Relaxed structures: Pm-3m NbIr3(111) on P63/mmc Nb2AlC(0001)

1 cell of NbIr3(111) on 3 of Nb2AlC(0001), with [1-10] along [1-100]; the film is strained by −2.5% and −2.5% in the plane and +1.2% along its normal. The learned potential PET-MAD placed the film on the substrate, for up to three pairs of terminations. DFT then relaxed up to 6 Å on each side of the interface, with the rest of the substrate held and the rest of the film rigid, and the same atoms of each slab alone.

The interface (6 Al, 6 C, 18 Ir and 18 Nb atoms), relaxed in r2SCAN+rVV10:
48
Lattice="0 5.3635 0 -4.6449 -2.6817 0 0 0 38.4" pbc="T T F"
Al -4.64 -0.896 6.509
Al -3.092 1.786 6.509
Al -1.544 4.467 6.509
Nb -1.55 0.892 8.724
Nb -3.098 3.573 8.724
Nb -0.001 3.574 8.724
C -3.097 0 9.96
C -0.001 0 9.96
C -1.549 2.682 9.96
Nb -1.548 -0.894 11.213
Nb -3.097 1.788 11.213
Nb 0 1.788 11.213
Al -3.097 -1.788 13.444
Al -1.548 0.894 13.444
Al 0 3.576 13.444
Nb -3.083 1.755 15.692
Nb -0.009 1.782 15.679
Nb -1.556 4.452 15.684
C -0.017 5.327 16.88
C -3.095 -0.016 16.973
C -1.567 2.651 16.966
Nb -3.19 -1.83 18.122
Nb -0.029 3.555 18.203
Nb -1.472 0.832 18.254
Ir -4.504 -0.355 20.481
Ir -4.505 2.38 20.514
Ir -2.268 1.039 20.66
Nb -2.138 3.739 20.694
Nb -0.688 1.025 22.792
Ir -2.995 -0.317 22.9
Ir -3.003 2.375 22.913
Ir -0.651 3.702 22.887
Ir -1.441 -0.314 25.138
Ir -1.444 2.36 25.14
Ir -3.769 -1.658 25.154
Nb -3.769 1.021 25.183
Ir -4.544 -0.322 27.417
Ir -2.221 1.019 27.417
Ir -4.543 2.361 27.417
Nb -2.22 3.701 27.417
Ir -2.996 -0.322 29.685
Nb -0.675 1.019 29.731
Ir -2.998 2.357 29.685
Ir -0.67 3.699 29.683
Ir -3.797 -1.668 31.888
Ir -1.431 -0.304 31.887
Nb -3.766 1.014 31.927
Ir -1.435 2.333 31.886

The strained slab of Pm-3m NbIr3(111) alone (18 Ir and 6 Nb atoms), relaxed in r2SCAN+rVV10:
24
Lattice="0 5.3635 0 -4.6449 -2.6817 0 0 0 25.6" pbc="T T F"
Ir -4.581 -0.421 7.158
Ir -2.224 0.942 7.156
Ir -4.58 2.303 7.157
Nb -2.241 3.632 7.169
Nb -0.703 0.935 9.287
Ir -3.023 -0.406 9.397
Ir -3.024 2.277 9.4
Ir -0.703 3.619 9.397
Ir -3.797 -1.742 11.644
Ir -1.473 -0.399 11.645
Ir -1.473 2.28 11.645
Nb -3.796 0.941 11.679
Ir -4.573 -0.404 13.921
Ir -2.251 0.936 13.921
Ir -4.572 2.278 13.92
Nb -2.25 3.618 13.92
Ir -3.025 -0.405 16.188
Nb -0.705 0.936 16.234
Ir -3.027 2.275 16.189
Ir -0.7 3.617 16.186
Ir -3.827 -1.751 18.391
Ir -1.461 -0.387 18.39
Nb -3.795 0.932 18.431
Ir -1.465 2.251 18.389

The interface (6 Al, 6 C, 18 Ir and 18 Nb atoms), relaxed in r2SCAN+rVV10:
48
Lattice="0 5.3635 0 -4.6449 -2.6817 0 0 0 38.4" pbc="T T F"
Nb -4.642 -0.895 6.627
Nb -3.094 1.787 6.627
Nb -1.546 4.468 6.627
C -3.094 -0.003 7.797
C -4.642 2.679 7.797
C -1.546 2.679 7.797
Nb -4.641 0.893 9.049
Nb -1.544 0.893 9.049
Nb -3.092 3.575 9.049
Al -1.548 -0.894 11.285
Al -3.097 1.788 11.285
Al 0 1.788 11.285
Nb -3.106 -1.789 13.515
Nb -1.561 0.893 13.52
Nb -0.013 3.579 13.521
C -3.114 0.002 14.758
C -0.008 0.005 14.767
C -1.553 2.671 14.778
Nb -4.641 -0.897 16.009
Nb -1.562 -0.89 15.992
Nb -3.118 1.772 16.008
Al -1.635 0.901 18.251
Al -2.847 3.429 18.287
Al -0.112 3.804 18.254
Ir -1.018 2.703 20.346
Ir -0.985 0.031 20.476
Ir -3.373 -1.272 20.553
Nb -3.315 1.406 20.625
Nb -1.788 4.046 22.631
Ir -4.118 0.04 22.815
Ir -1.775 1.366 22.791
Ir -4.111 2.722 22.802
Ir -2.562 0.036 25.029
Ir -2.559 2.725 25.039
Ir -0.246 4.064 25.048
Nb -0.242 1.383 25.104
Ir -3.342 -1.302 27.314
Ir -1.02 0.04 27.314
Nb -3.341 1.38 27.314
Ir -1.019 2.722 27.314
Ir -4.118 0.037 29.582
Ir -1.791 1.379 29.58
Ir -4.117 2.721 29.582
Nb -1.796 4.062 29.628
Ir -2.556 0.013 31.783
Nb -0.242 1.376 31.824
Ir -2.552 2.739 31.783
Ir -0.273 4.057 31.784
